Relaxed point defects in Ge3F8 (P21/c)

Each is one defect in a periodic cell, named by the atoms that it adds and removes. Nearby atoms may have rearranged, and its site needn't be the most stable one. Unless it was free, the lattice is the bulk crystal's, which may come from another functional.

P in place of one Ge atom (F64Ge23P, atomic moments summing to 0.9 μB), loosely relaxed in r2SCAN+rVV10:
88
Lattice="0 -10.077 0 9.7193 -5.0385 -0.0039 0.1651 0 11.6969" pbc="T T T"
P 0.067 -10.068 0.028
Ge 4.803 -10.114 0.001
Ge 0.031 -5 0.032
F 6.259 -9.183 0.443
F 1.407 -9.297 0.498
F 6.28 -4.14 0.463
F 1.46 -4.02 0.467
F 5.621 -11.67 0.622
F 5.626 -6.622 0.594
F 0.694 -1.395 0.585
F 0.88 -6.533 0.69
F 9.119 -4.777 1.495
F 4.086 -9.884 1.631
F 4.07 -4.813 1.578
F 9.057 -9.771 1.696
Ge 7.073 -12.277 1.868
Ge 7.058 -7.251 1.937
Ge 2.338 -7.035 2.03
Ge 2.404 -2.071 2.195
F 6.551 -5.523 2.823
F 6.583 -10.583 2.859
F 1.734 -10.483 2.936
F 0.873 -7.97 2.938
F 5.684 -8.035 2.925
F 1.711 -5.414 2.934
F 5.644 -2.986 2.897
F 0.84 -2.898 2.973
Ge 0.207 -4.568 3.845
Ge 0.291 -9.581 3.911
Ge 5.14 -4.723 3.87
Ge 5.209 -9.866 4.007
F 8.188 -12.385 4.161
F 8.106 -7.27 4.192
F 3.232 -7.246 4.197
F 3.17 -2.218 4.164
F 6.545 -4.169 5.051
F 1.738 -9.088 5.177
F 6.667 -9.149 5.157
F 1.692 -4.03 5.196
F 5.886 -11.546 5.262
F 5.903 -6.681 5.362
F 1.074 -6.61 5.403
F 1.042 -1.54 5.41
Ge 7.397 -12.59 5.781
Ge 7.386 -7.565 5.82
Ge 2.538 -7.529 5.845
Ge 2.472 -2.51 5.881
F 3.963 -3.422 6.228
F 8.982 -13.702 6.349
F 3.973 -8.501 6.268
F 8.858 -8.452 6.287
F 3.286 -11.046 6.472
F 8.29 -11.011 6.464
F 3.336 -5.998 6.501
F 8.106 -5.978 6.475
F 6.655 -7.862 7.447
F 1.816 -7.825 7.478
F 1.778 -2.81 7.504
Ge 9.527 -5.196 7.619
Ge 9.652 -10.497 7.802
Ge 4.786 -5.462 7.845
Ge 4.724 -10.494 7.889
F 6.529 -12.621 7.978
F 9.039 -12.135 8.732
F 4.213 -7.142 8.745
F 8.11 -4.532 8.73
F 8.186 -9.66 8.782
F 3.264 -9.633 8.816
F 9.025 -7.105 8.758
F 3.335 -4.618 8.773
F 4.077 -2.058 8.761
Ge 7.443 -12.901 9.599
Ge 7.651 -7.97 9.647
Ge 2.752 -7.931 9.739
Ge 2.692 -2.975 9.77
F 5.685 -10.383 10.046
F 5.742 -5.308 10.026
F 0.914 -5.287 10.097
F 0.899 -10.339 10.278
F 4.215 -3.521 11.007
F 4.162 -8.566 11.057
F 9.076 -8.523 11.069
F 9.343 -13.716 11.201
F 3.533 -11.074 11.229
F 3.556 -6.013 11.176
F 8.485 -11.022 11.333
F 8.619 -5.81 11.275
Ge 5.003 -5.071 11.665

P in place of one Ge atom (F64Ge23P, charge +1), loosely relaxed in HSE06:
88
Lattice="0 -10.077 0 9.7193 -5.0385 -0.0039 0.1651 0 11.6969" pbc="T T T"
Ge 4.825 -10.084 0.006
Ge 0 -5.036 -0.001
F 1.305 -9.269 0.439
F 6.329 -4.072 0.438
F 1.399 -4.015 0.412
F 6.264 -9.137 0.464
F 5.722 -6.563 0.611
F 0.887 -6.535 0.649
F 0.633 -1.371 0.596
F 5.639 -11.62 0.651
F 9.036 -4.727 1.419
F 9.014 -9.822 1.645
F 4.171 -4.784 1.628
F 4.108 -9.841 1.652
Ge 7.104 -12.163 1.921
Ge 7.11 -7.181 1.969
Ge 2.324 -7.02 2.02
Ge 2.338 -2.061 2.164
F 1.688 -10.47 2.933
F 6.54 -10.512 2.898
F 5.651 -7.984 2.938
F 0.857 -7.949 2.934
F 6.608 -5.482 2.888
F 1.714 -5.396 2.914
F 5.691 -2.961 2.954
F 0.801 -2.901 2.961
Ge 5.103 -9.658 3.859
Ge 0.273 -9.544 3.939
Ge 0.209 -4.58 3.868
Ge 5.168 -4.637 3.866
F 8.121 -12.339 4.202
F 8.083 -7.334 4.198
F 3.229 -7.24 4.216
F 3.159 -2.219 4.166
F 1.712 -9.054 5.198
F 6.555 -9.131 5.184
F 6.593 -4.07 5.222
F 1.67 -4.015 5.19
F 1.073 -6.582 5.41
F 5.936 -6.629 5.403
F 1.046 -1.53 5.41
F 5.949 -11.68 5.459
Ge 7.412 -12.611 5.828
Ge 7.36 -7.606 5.829
Ge 2.528 -7.506 5.862
Ge 2.474 -2.502 5.867
F 3.937 -3.432 6.233
F 8.84 -13.582 6.284
F 3.951 -8.483 6.286
F 8.814 -8.53 6.282
F 8.217 -11.098 6.503
F 3.294 -11.043 6.47
F 8.174 -6.057 6.492
F 3.332 -5.981 6.508
F 6.726 -12.892 7.527
F 6.657 -7.871 7.475
F 1.805 -7.779 7.493
F 1.765 -2.775 7.491
Ge 4.721 -10.479 7.828
Ge 9.677 -10.531 7.825
Ge 9.612 -5.565 7.752
Ge 4.783 -5.455 7.835
F 4.196 -12.153 8.738
F 9.087 -12.211 8.733
F 8.172 -9.715 8.777
F 3.28 -9.631 8.803
F 9.029 -7.162 8.757
F 4.236 -7.129 8.754
F 3.346 -4.6 8.796
F 8.198 -4.641 8.759
Ge 7.551 -13.05 9.533
Ge 7.563 -8.091 9.67
Ge 2.776 -7.933 9.722
Ge 2.782 -2.949 9.774
F 0.873 -5.288 10.047
F 5.778 -5.273 10.04
F 5.715 -10.329 10.064
F 0.847 -10.382 10.268
F 8.998 -8.574 11.043
F 4.247 -3.493 11.041
F 9.25 -13.74 11.094
F 4.164 -8.55 11.08
F 3.622 -5.976 11.228
F 8.487 -11.096 11.28
F 3.557 -11.042 11.253
F 8.579 -5.838 11.251
P 0.167 -10.075 11.696
Ge 5.061 -5.029 11.686

P in place of one Ge atom (F64Ge23P, atomic moments summing to 0.9 μB), loosely relaxed in HSE06:
88
Lattice="0 -10.077 0 9.7193 -5.0385 -0.0039 0.1651 0 11.6969" pbc="T T T"
P 0.065 -10.067 0.025
Ge 4.803 -10.116 0
Ge 0.027 -5.004 0.032
F 6.248 -9.177 0.433
F 6.278 -4.131 0.446
F 1.394 -9.295 0.488
F 1.449 -4.019 0.459
F 5.63 -11.664 0.615
F 5.638 -6.612 0.584
F 0.692 -1.382 0.577
F 0.885 -6.524 0.693
F 9.121 -4.775 1.483
F 4.088 -9.894 1.63
F 4.078 -4.82 1.574
F 9.06 -9.769 1.693
Ge 7.07 -12.282 1.872
Ge 7.055 -7.255 1.937
Ge 2.342 -7.033 2.034
Ge 2.403 -2.072 2.196
F 6.553 -5.531 2.822
F 6.585 -10.59 2.86
F 1.727 -10.485 2.941
F 0.876 -7.972 2.936
F 5.677 -8.043 2.922
F 1.71 -5.415 2.94
F 5.636 -2.994 2.893
F 0.837 -2.9 2.972
Ge 0.204 -4.568 3.847
Ge 0.286 -9.576 3.912
Ge 5.143 -4.724 3.868
Ge 5.211 -9.866 4.001
F 8.185 -12.391 4.168
F 8.1 -7.276 4.192
F 3.229 -7.246 4.201
F 3.164 -2.22 4.165
F 6.541 -4.16 5.057
F 1.735 -9.076 5.18
F 6.659 -9.141 5.161
F 1.687 -4.02 5.199
F 5.895 -11.544 5.269
F 5.911 -6.675 5.365
F 1.084 -6.608 5.413
F 1.051 -1.537 5.418
Ge 7.398 -12.59 5.791
Ge 7.384 -7.566 5.82
Ge 2.541 -7.528 5.849
Ge 2.474 -2.51 5.882
F 3.957 -3.427 6.223
F 3.968 -8.503 6.263
F 8.849 -8.455 6.281
F 8.972 -13.71 6.355
F 3.292 -11.056 6.471
F 8.3 -11.016 6.465
F 3.345 -6.005 6.498
F 8.11 -5.987 6.471
F 6.66 -7.858 7.449
F 1.821 -7.819 7.481
F 1.781 -2.809 7.503
Ge 9.524 -5.197 7.62
Ge 9.655 -10.494 7.808
Ge 4.788 -5.459 7.845
Ge 4.73 -10.503 7.89
F 6.536 -12.608 7.983
F 9.045 -12.13 8.737
F 4.22 -7.139 8.745
F 8.106 -4.524 8.724
F 8.189 -9.654 8.782
F 3.269 -9.627 8.812
F 9.03 -7.102 8.765
F 3.332 -4.617 8.769
F 4.068 -2.055 8.764
Ge 7.447 -12.897 9.592
Ge 7.651 -7.968 9.646
Ge 2.755 -7.931 9.732
Ge 2.688 -2.979 9.766
F 5.68 -10.382 10.046
F 5.74 -5.306 10.024
F 0.905 -5.288 10.098
F 0.892 -10.335 10.282
F 4.211 -3.53 11.004
F 4.154 -8.577 11.059
F 9.065 -8.536 11.074
F 9.338 -13.723 11.199
F 3.54 -11.078 11.235
F 3.569 -6.017 11.176
F 8.49 -11.034 11.348
F 8.626 -5.809 11.282
Ge 5.006 -5.069 11.662

P in place of one Ge atom (F64Ge23P, charge -1), relaxed in HSE06:
88
Lattice="0 -10.077 0 9.7193 -5.0385 -0.0039 0.1651 0 11.6969" pbc="T T T"
Ge 4.926 -5.051 0.012
P 0.113 -0.158 0.028
F 6.398 -9.154 0.388
F 2.114 -8.635 0.355
F 1.453 -4.071 0.396
F 6.358 -4.061 0.431
F 0.818 -1.562 0.482
F 0.785 -6.537 0.633
F 5.767 -6.533 0.62
F 5.685 -11.607 0.662
F 9.013 -9.757 1.598
F 4.24 -9.723 1.596
F 4.202 -4.74 1.645
Ge 2.298 -7.379 1.701
Ge 7.124 -12.136 1.987
Ge 7.291 -7.054 2.135
Ge 2.322 -2.204 2.238
F 8.816 -5.386 2.319
F 0.738 -8.178 2.691
F 1.705 -10.573 2.863
F 6.555 -10.498 2.9
F 5.644 -2.927 2.918
F 5.703 -8.005 2.987
F 6.4 -5.507 2.972
F 1.768 -5.29 2.998
F 0.754 -2.904 3.029
Ge 0.121 -9.693 3.792
Ge 5.058 -9.59 3.807
Ge 4.971 -4.571 3.827
Ge 0.299 -4.752 3.896
F 8.063 -12.38 4.177
F 8.004 -7.264 4.194
F 3.115 -2.284 4.222
F 3.381 -7.261 4.317
F 1.84 -9.084 5.235
F 6.508 -9.085 5.224
F 6.48 -4.033 5.166
F 5.898 -11.611 5.323
F 1.622 -4.04 5.325
F 1.115 -6.62 5.364
F 5.885 -6.601 5.477
F 1.025 -1.557 5.506
Ge 7.302 -12.588 5.811
Ge 2.562 -7.578 5.869
Ge 7.311 -7.575 5.856
Ge 2.439 -2.524 5.938
F 8.779 -8.478 6.247
F 8.729 -13.567 6.297
F 3.912 -3.45 6.289
F 8.181 -11.071 6.412
F 4.007 -8.499 6.426
F 8.13 -6.009 6.446
F 3.3 -11.076 6.503
F 3.315 -5.998 6.557
F 6.553 -12.803 7.414
F 1.788 -7.769 7.497
F 6.66 -7.832 7.522
F 1.779 -2.783 7.588
Ge 9.487 -5.313 7.707
Ge 9.663 -10.557 7.755
Ge 4.745 -10.488 7.822
Ge 4.78 -5.429 7.801
F 9.017 -12.115 8.648
F 8.228 -9.612 8.715
F 4.274 -7.073 8.732
F 9.013 -7.032 8.728
F 8.058 -4.584 8.706
F 4.181 -12.164 8.76
F 3.31 -9.662 8.81
F 3.337 -4.598 8.831
Ge 7.618 -8.007 9.642
Ge 7.591 -12.938 9.793
Ge 2.849 -7.936 9.782
Ge 2.78 -2.961 9.775
F 5.812 -10.445 10.029
F 0.882 -5.315 10.029
F 5.76 -5.285 10.053
F 0.914 -10.339 10.252
F 8.999 -13.463 10.81
F 4.473 -8.514 10.851
F 9.107 -8.516 10.972
F 4.244 -3.523 11.073
F 8.428 -10.972 11.22
F 3.632 -10.964 11.262
F 3.632 -6.022 11.301
F 8.631 -5.922 11.325
Ge 5.111 -10.062 11.65
Ge 0.169 -5.009 11.667

Sb in place of one Ge atom (F64Ge23Sb, charge +1), loosely relaxed in r2SCAN+rVV10:
88
Lattice="0 -10.077 0 9.7193 -5.0385 -0.0039 0.1651 0 11.6969" pbc="T T T"
Ge 9.711 -15.102 0.049
Ge 9.698 -10.061 0.012
F 6.277 -9.135 0.437
F 6.268 -4.093 0.449
F 1.435 -9.122 0.499
F 1.435 -4.064 0.481
F 5.619 -11.627 0.636
F 5.619 -6.592 0.647
F 0.796 -6.561 0.681
F 0.788 -1.544 0.681
F 4.112 -9.809 1.63
F 8.98 -9.795 1.648
F 4.093 -4.777 1.63
F 9.04 -4.776 1.756
Ge 7.08 -12.171 1.91
Ge 7.076 -7.159 1.917
Ge 2.289 -7.044 1.94
Ge 2.25 -2.212 1.881
F 1.694 -10.505 2.904
F 6.552 -10.516 2.878
F 5.658 -7.987 2.942
F 6.549 -5.477 2.873
F 1.673 -5.448 2.903
F 5.671 -2.955 2.938
F 0.796 -2.933 2.925
F 0.817 -8.003 2.996
Sb 0.2 -9.698 3.94
Ge 5.132 -9.657 3.881
Ge 0.214 -4.587 3.884
Ge 5.129 -4.616 3.882
F 8.151 -12.407 4.174
F 3.248 -7.252 4.191
F 8.143 -7.218 4.249
F 3.22 -2.22 4.16
F 1.735 -9.079 5.174
F 6.617 -9.092 5.155
F 6.613 -4.093 5.171
F 1.678 -4 5.165
F 1.054 -1.474 5.299
F 5.988 -11.664 5.379
F 1.086 -6.592 5.374
F 5.944 -6.613 5.427
Ge 7.419 -12.628 5.823
Ge 2.563 -7.48 5.845
Ge 2.515 -2.472 5.798
Ge 7.394 -7.56 5.865
F 8.893 -13.603 6.208
F 3.977 -8.473 6.274
F 8.84 -8.524 6.298
F 3.951 -3.422 6.264
F 3.305 -11.01 6.447
F 8.254 -11.109 6.474
F 3.345 -5.954 6.49
F 8.199 -6.04 6.566
F 1.744 -2.707 7.408
F 6.734 -12.923 7.463
F 6.663 -7.879 7.494
F 1.809 -7.793 7.453
Ge 4.769 -10.504 7.806
Ge 9.668 -10.533 7.832
Ge 4.806 -5.453 7.846
Ge 9.662 -5.54 7.931
F 4.197 -12.17 8.715
F 4.199 -7.122 8.737
F 9.113 -12.207 8.761
F 8.184 -9.712 8.791
F 3.317 -9.649 8.767
F 9.059 -7.177 8.81
F 3.323 -4.594 8.771
F 8.217 -4.635 8.857
Ge 7.64 -13.028 9.73
Ge 7.571 -8.076 9.708
Ge 2.75 -7.984 9.7
Ge 2.758 -2.944 9.703
F 5.709 -10.342 10.046
F 0.858 -10.348 10.106
F 0.892 -5.294 10.092
F 5.711 -5.318 10.055
F 4.186 -8.533 11.031
F 4.186 -3.498 11.031
F 9.06 -13.568 11.123
F 9.051 -8.539 11.051
F 3.536 -11.03 11.234
F 8.429 -11.029 11.253
F 3.535 -5.989 11.251
F 8.414 -5.96 11.363
Ge 4.983 -10.076 11.686
Ge 4.99 -5.041 11.69

Sb in place of one Ge atom (F64Ge23Sb, charge -1), loosely relaxed in r2SCAN+rVV10:
88
Lattice="0 -10.077 0 9.7193 -5.0385 -0.0039 0.1651 0 11.6969" pbc="T T T"
Ge 4.894 -5.067 0.017
Sb 9.631 -14.932 0.16
F 6.356 -9.137 0.405
F 6.371 -4.119 0.431
F 1.816 -8.926 0.483
F 1.488 -4.166 0.466
F 5.658 -11.602 0.657
F 0.723 -6.644 0.665
F 5.658 -6.581 0.685
F 0.962 -1.578 0.674
F 9.011 -9.795 1.628
F 4.18 -9.744 1.603
F 4.176 -4.709 1.643
Ge 2.238 -7.372 1.842
Ge 7.111 -12.093 1.974
Ge 2.294 -2.161 1.984
Ge 7.204 -7.112 2.136
F 8.908 -5.562 2.417
F 0.786 -8.189 2.835
F 5.667 -12.983 2.904
F 6.547 -10.458 2.884
F 1.661 -5.531 2.94
F 6.436 -5.48 2.936
F 1.741 -10.596 2.972
F 5.633 -7.987 3.026
F 0.859 -3.006 2.973
Ge 5.017 -4.545 3.843
Ge 5.057 -9.614 3.884
Ge 0.299 -4.704 3.882
Ge 0.216 -9.857 3.987
F 8.075 -12.303 4.122
F 8.019 -7.276 4.232
F 3.296 -7.338 4.266
F 3.277 -2.31 4.279
F 6.534 -4.008 5.134
F 6.499 -9.059 5.237
F 5.885 -11.603 5.28
F 1.822 -9.152 5.3
F 1.734 -4.104 5.251
F 1.09 -6.666 5.402
F 5.873 -6.547 5.409
F 1.072 -1.626 5.422
Ge 7.338 -12.534 5.765
Ge 2.546 -7.596 5.882
Ge 7.293 -7.518 5.89
Ge 2.525 -2.562 5.898
F 8.762 -13.484 6.255
F 8.121 -10.962 6.347
F 8.759 -8.454 6.32
F 4.018 -8.501 6.393
F 3.973 -3.503 6.376
F 3.322 -11.088 6.53
F 3.322 -6.019 6.519
F 8.144 -5.977 6.479
F 6.569 -12.768 7.383
F 1.824 -7.811 7.541
F 6.575 -7.746 7.514
F 1.787 -2.8 7.531
Ge 9.542 -10.328 7.72
Ge 4.79 -10.502 7.832
Ge 4.778 -5.457 7.809
Ge 9.569 -5.38 7.831
F 8.939 -12.033 8.515
F 4.205 -7.11 8.74
F 9.029 -7.027 8.749
F 8.08 -4.547 8.698
F 4.202 -12.176 8.769
F 3.335 -9.662 8.795
F 8.189 -9.573 8.758
F 3.336 -4.617 8.827
Ge 7.574 -12.848 9.595
Ge 2.765 -7.977 9.69
Ge 2.789 -2.966 9.765
Ge 7.659 -7.777 9.945
F 5.762 -10.387 10.03
F 0.889 -10.292 10.106
F 0.887 -5.376 10.07
F 5.749 -5.358 10.066
F 9.116 -13.282 10.602
F 4.319 -8.512 10.953
F 9.192 -8.5 11.03
F 4.279 -3.509 11.038
F 8.305 -6.171 11.132
F 3.599 -10.999 11.24
F 8.387 -10.935 11.238
F 3.577 -5.982 11.288
Ge 5.053 -10.05 11.662
Ge 0.177 -5.056 11.693

Sb in place of one Ge atom (F64Ge23Sb, atomic moments summing to 0.9 μB), loosely relaxed in r2SCAN+rVV10:
88
Lattice="0 -10.077 0 9.7193 -5.0385 -0.0039 0.1651 0 11.6969" pbc="T T T"
Ge 4.848 -10.042 0.019
Ge 9.715 -5.09 0.023
F 1.432 -9.159 0.446
F 6.309 -4.064 0.447
F 6.297 -9.087 0.496
F 1.415 -4.12 0.458
F 0.771 -6.612 0.646
F 5.641 -6.549 0.628
F 5.648 -11.587 0.674
F 0.781 -1.584 0.652
F 8.934 -9.846 1.608
F 4.136 -4.73 1.63
F 4.123 -9.777 1.657
F 9.001 -4.823 1.679
Ge 7.131 -12.124 1.942
Ge 7.073 -7.136 1.891
Ge 2.239 -7.135 1.952
Ge 2.296 -2.242 1.987
F 6.537 -5.455 2.849
F 5.698 -13.004 2.924
F 1.663 -10.54 2.892
F 6.542 -10.48 2.899
F 0.855 -8.014 2.95
F 5.646 -7.953 2.939
F 1.657 -5.496 2.882
F 0.807 -2.981 2.948
Ge 5.105 -4.584 3.813
Ge 5.109 -9.611 3.868
Ge 0.229 -4.668 3.935
Sb 0.176 -9.8 4.025
F 3.239 -2.348 4.009
F 8.117 -12.303 4.176
F 3.241 -7.244 4.207
F 8.083 -7.154 4.241
F 6.619 -4.066 5.121
F 1.743 -9.095 5.176
F 6.601 -9.06 5.152
F 1.619 -4.157 5.175
F 0.751 -1.242 5.198
F 5.957 -11.656 5.402
F 1.039 -6.646 5.377
F 5.903 -6.593 5.453
Ge 7.406 -12.614 5.812
Ge 2.536 -7.501 5.847
Ge 2.573 -2.527 5.833
Ge 7.37 -7.528 5.867
F 8.886 -13.592 6.176
F 8.836 -8.475 6.268
F 3.986 -8.436 6.291
F 4.023 -3.513 6.302
F 8.224 -11.104 6.505
F 3.467 -10.951 6.496
F 3.277 -5.952 6.504
F 8.136 -6.012 6.594
F 6.728 -12.961 7.442
F 6.664 -7.884 7.498
F 1.791 -7.823 7.458
F 1.817 -2.703 7.625
Ge 4.814 -10.45 7.789
Ge 4.768 -5.359 7.776
Ge 9.67 -10.56 7.858
Ge 9.675 -5.547 7.941
F 4.225 -12.127 8.737
F 4.199 -7.079 8.739
F 9.105 -12.222 8.751
F 8.187 -9.707 8.782
F 3.377 -9.597 8.792
F 9.052 -7.188 8.786
F 3.328 -4.562 8.775
F 8.222 -4.642 8.849
Ge 2.724 -2.866 9.635
Ge 7.56 -8.074 9.703
Ge 2.806 -7.938 9.724
Ge 7.642 -13.055 9.757
F 5.753 -5.27 10.043
F 0.85 -10.395 10.055
F 5.79 -10.304 10.109
F 0.866 -5.328 10.053
F 9.038 -8.578 11.031
F 4.227 -3.458 11.036
F 9.071 -13.613 11.082
F 4.243 -8.487 11.054
F 8.421 -11.073 11.211
F 3.575 -10.977 11.242
F 3.571 -5.953 11.233
F 8.408 -6.004 11.28
Ge 9.854 -10.105 11.691
Ge 5.011 -4.982 11.668

Sb in place of one Ge atom (F64Ge23Sb, charge -3), loosely relaxed in r2SCAN+rVV10:
88
Lattice="0 -10.077 0 9.7193 -5.0385 -0.0039 0.1651 0 11.6969" pbc="T T T"
Ge 4.818 -10.052 0.025
Ge 9.691 -5.065 0.045
F 1.429 -4.066 0.415
F 1.436 -9.145 0.492
F 6.267 -9.105 0.527
F 0.803 -6.565 0.507
F 6.33 -4.138 0.534
F 5.616 -11.591 0.685
F 5.504 -6.594 0.712
F 0.682 -1.535 0.688
F 4.068 -9.79 1.641
F 8.985 -9.816 1.563
F 4.063 -4.686 1.601
F 8.966 -4.677 1.684
Ge 2.211 -7.243 1.811
Ge 7.027 -7.226 1.819
Ge 7.116 -12.192 1.974
Ge 2.524 -2.254 2.047
F 1.727 -5.532 2.736
F 0.826 -7.903 2.82
F 5.808 -13.034 2.913
F 6.539 -10.523 2.928
F 6.464 -5.621 2.934
F 1.048 -3.115 2.928
F 1.588 -10.606 2.954
F 5.733 -8.06 3.05
F 8.793 -6.623 3.401
Ge 0.378 -4.757 3.822
F 3.365 -2.305 3.769
Sb 9.71 -15.02 3.96
Ge 5.091 -9.75 3.967
Ge 5.105 -4.912 4.106
F 3.249 -7.116 4.249
F 8.118 -12.238 4.252
F 1.788 -4.37 5.018
F 1.888 -9.115 5.113
F 6.746 -4.121 5.106
F 6.373 -9.316 5.263
F 5.853 -11.812 5.402
F 0.998 -6.726 5.404
F 5.608 -6.293 5.372
F 0.586 -1.196 5.356
Ge 7.381 -12.62 5.849
Ge 2.52 -7.576 5.838
Ge 7.442 -7.528 5.765
Ge 2.566 -2.546 5.838
F 8.878 -13.492 6.314
F 4.057 -8.366 6.292
F 4.172 -3.715 6.413
F 8.071 -11.044 6.536
F 3.541 -10.888 6.54
F 9.158 -8.732 6.512
F 3.15 -5.994 6.628
F 8.085 -5.821 6.761
F 6.66 -12.985 7.458
F 1.809 -7.96 7.46
F 6.718 -7.845 7.477
Ge 9.643 -10.256 7.576
Ge 4.721 -5.238 7.668
Ge 4.823 -10.446 7.844
Ge 9.56 -5.342 7.878
F 1.77 -2.723 7.874
F 4.195 -12.11 8.718
F 9.059 -12.24 8.819
F 3.346 -9.645 8.831
F 8.2 -9.613 8.754
F 4.191 -7.176 8.784
F 9.006 -7.09 8.799
F 3.328 -4.538 8.799
F 8.165 -4.583 8.947
Ge 7.512 -7.972 9.577
Ge 2.624 -2.849 9.631
Ge 2.771 -7.932 9.671
Ge 7.677 -12.913 9.816
F 0.886 -5.187 9.995
F 0.85 -10.354 10.105
F 5.791 -10.305 10.132
F 5.789 -5.367 10.13
F 9.005 -8.515 11.024
F 4.339 -3.438 11.022
F 9.096 -13.558 11.127
F 4.218 -8.502 11.068
F 3.554 -10.971 11.21
F 8.429 -11.006 11.167
F 3.537 -5.92 11.205
F 8.351 -5.935 11.313
Ge 9.871 -10.025 11.62
Ge 4.993 -4.976 11.691

Sb in place of one Ge atom (F64Ge23Sb, charge -2, atomic moments summing to 0.9 μB), loosely relaxed in r2SCAN+rVV10:
88
Lattice="0 -10.077 0 9.7193 -5.0385 -0.0039 0.1651 0 11.6969" pbc="T T T"
Ge 0.013 -10.074 0.064
F 1.475 -4.009 0.427
F 1.477 -9.114 0.49
F 6.258 -9.116 0.451
F 6.273 -4.15 0.451
F 5.631 -11.606 0.617
F 0.851 -6.522 0.579
F 5.494 -6.605 0.652
F 0.776 -1.502 0.737
F 4.064 -9.81 1.575
F 9.055 -9.765 1.611
F 4.019 -4.71 1.559
F 9.001 -14.726 1.687
Ge 6.992 -7.238 1.821
Ge 2.235 -7.236 1.898
Ge 7.095 -12.185 2.003
Ge 2.441 -2.165 2.053
F 5.725 -12.971 2.891
F 6.549 -10.474 2.895
F 0.822 -7.872 2.863
F 6.455 -5.609 2.907
F 1.785 -5.484 2.858
F 1.596 -10.576 2.993
F 5.662 -8.045 3.013
F 1.041 -3.084 2.952
F 8.782 -6.615 3.356
Ge 0.365 -4.732 3.832
Ge 5.078 -9.747 3.937
Sb 9.668 -15.028 3.968
F 3.302 -2.296 4.013
Ge 5.09 -4.974 4.137
F 8.096 -12.229 4.254
F 3.247 -7.197 4.26
F 6.715 -4.108 5.116
F 6.349 -9.28 5.236
F 1.787 -9.093 5.211
F 1.754 -4.193 5.162
F 5.627 -6.359 5.333
F 0.56 -1.242 5.333
F 5.859 -11.766 5.411
F 1.036 -6.63 5.428
Ge 7.491 -7.582 5.764
Ge 2.597 -2.567 5.821
Ge 7.362 -12.614 5.857
Ge 2.509 -7.57 5.864
F 8.869 -13.478 6.314
F 4.006 -8.432 6.333
F 4.057 -3.534 6.268
F 3.471 -11.004 6.494
F 9.12 -8.737 6.532
F 8.071 -11.041 6.553
F 3.237 -5.999 6.594
F 8.092 -5.821 6.768
F 6.651 -12.968 7.47
F 1.807 -7.862 7.513
F 6.699 -7.853 7.456
Ge 9.642 -10.278 7.59
F 1.862 -2.8 7.581
Ge 4.817 -10.468 7.787
Ge 4.778 -5.489 7.846
Ge 9.553 -5.326 7.864
F 4.225 -12.156 8.706
F 9.084 -12.252 8.828
F 3.332 -9.656 8.768
F 8.22 -9.619 8.798
F 4.194 -7.156 8.758
F 9.098 -7.115 8.788
F 3.346 -4.603 8.78
F 8.158 -4.607 8.963
Ge 7.616 -7.964 9.625
Ge 2.73 -2.892 9.639
Ge 2.72 -7.996 9.681
Ge 7.69 -12.914 9.815
F 0.924 -5.192 10.035
F 0.89 -10.344 10.13
F 5.756 -10.33 10.053
F 5.705 -5.342 10.053
F 4.194 -8.542 11.001
F 9.052 -8.491 11.044
F 4.235 -3.461 10.98
F 9.116 -13.55 11.129
F 3.543 -11.023 11.172
F 8.472 -10.975 11.22
F 3.51 -5.962 11.161
F 8.415 -5.948 11.347
Ge 4.985 -10.088 11.666
Ge 0.201 -4.97 11.66
Ge 4.946 -5.011 11.669

Sb in place of one Ge atom (F64Ge23Sb, charge +1), loosely relaxed in HSE06:
88
Lattice="0 -10.077 0 9.7193 -5.0385 -0.0039 0.1651 0 11.6969" pbc="T T T"
Sb 0.001 -10.075 -0.001
Ge 4.838 -10.076 0.002
Ge 0.001 -5.037 -0.001
F 1.451 -4.093 0.407
F 6.33 -4.098 0.446
F 1.529 -9.112 0.491
F 6.285 -9.14 0.471
F 5.659 -6.583 0.639
F 5.628 -11.623 0.65
F 0.808 -6.56 0.699
F 0.771 -1.582 0.683
F 4.117 -9.826 1.643
F 9.023 -9.755 1.639
F 4.149 -4.769 1.625
F 8.938 -4.722 1.672
Ge 7.101 -12.155 1.916
Ge 7.067 -7.209 1.975
Ge 2.31 -7.032 2.024
Ge 2.387 -2.119 2.201
F 1.69 -10.516 2.928
F 6.538 -10.509 2.893
F 6.551 -5.506 2.894
F 1.704 -5.413 2.943
F 5.688 -2.958 2.935
F 0.883 -7.987 2.967
F 5.621 -8.003 2.952
F 0.84 -2.931 3.005
Ge 5.092 -9.686 3.872
Ge 0.212 -4.594 3.889
Ge 5.145 -4.629 3.863
Ge 0.298 -9.585 3.989
F 8.127 -12.333 4.17
F 3.244 -7.251 4.225
F 8.06 -7.332 4.187
F 3.183 -2.235 4.216
F 1.757 -9.08 5.226
F 6.541 -9.13 5.183
F 6.597 -4.061 5.188
F 1.678 -4.031 5.232
F 5.943 -11.673 5.402
F 1.086 -6.607 5.42
F 5.909 -6.626 5.391
F 1.051 -1.547 5.428
Ge 7.409 -12.596 5.79
Ge 7.337 -7.596 5.82
Ge 2.55 -7.515 5.872
Ge 2.478 -2.516 5.903
F 8.835 -13.565 6.264
F 3.978 -8.486 6.3
F 8.801 -8.505 6.272
F 3.944 -3.439 6.289
F 3.29 -11.051 6.504
F 8.209 -11.08 6.46
F 3.346 -5.981 6.509
F 8.131 -6.031 6.465
F 6.703 -12.877 7.476
F 6.642 -7.86 7.466
F 1.828 -7.781 7.505
F 1.759 -2.779 7.523
Ge 9.587 -5.525 7.703
Ge 4.742 -10.484 7.829
Ge 9.674 -10.518 7.803
Ge 4.794 -5.426 7.82
F 9.048 -12.181 8.687
F 8.182 -9.699 8.748
F 4.266 -7.109 8.74
F 9.003 -7.124 8.724
F 4.199 -12.155 8.756
F 3.336 -9.606 8.797
F 3.348 -4.603 8.799
F 8.195 -4.596 8.763
Ge 7.5 -12.992 9.491
Ge 7.578 -8.08 9.667
Ge 2.819 -7.903 9.715
Ge 2.784 -2.957 9.776
F 0.947 -10.389 10.021
F 5.768 -5.285 10.049
F 5.737 -10.344 10.067
F 0.864 -5.357 10.053
F 9.114 -13.53 11.01
F 9.079 -8.551 10.993
F 4.257 -3.489 11.042
F 4.227 -8.529 11.052
F 3.556 -11.014 11.245
F 3.601 -5.973 11.22
F 8.356 -6 11.203
F 8.435 -11.019 11.285
Ge 5.047 -5.036 11.69
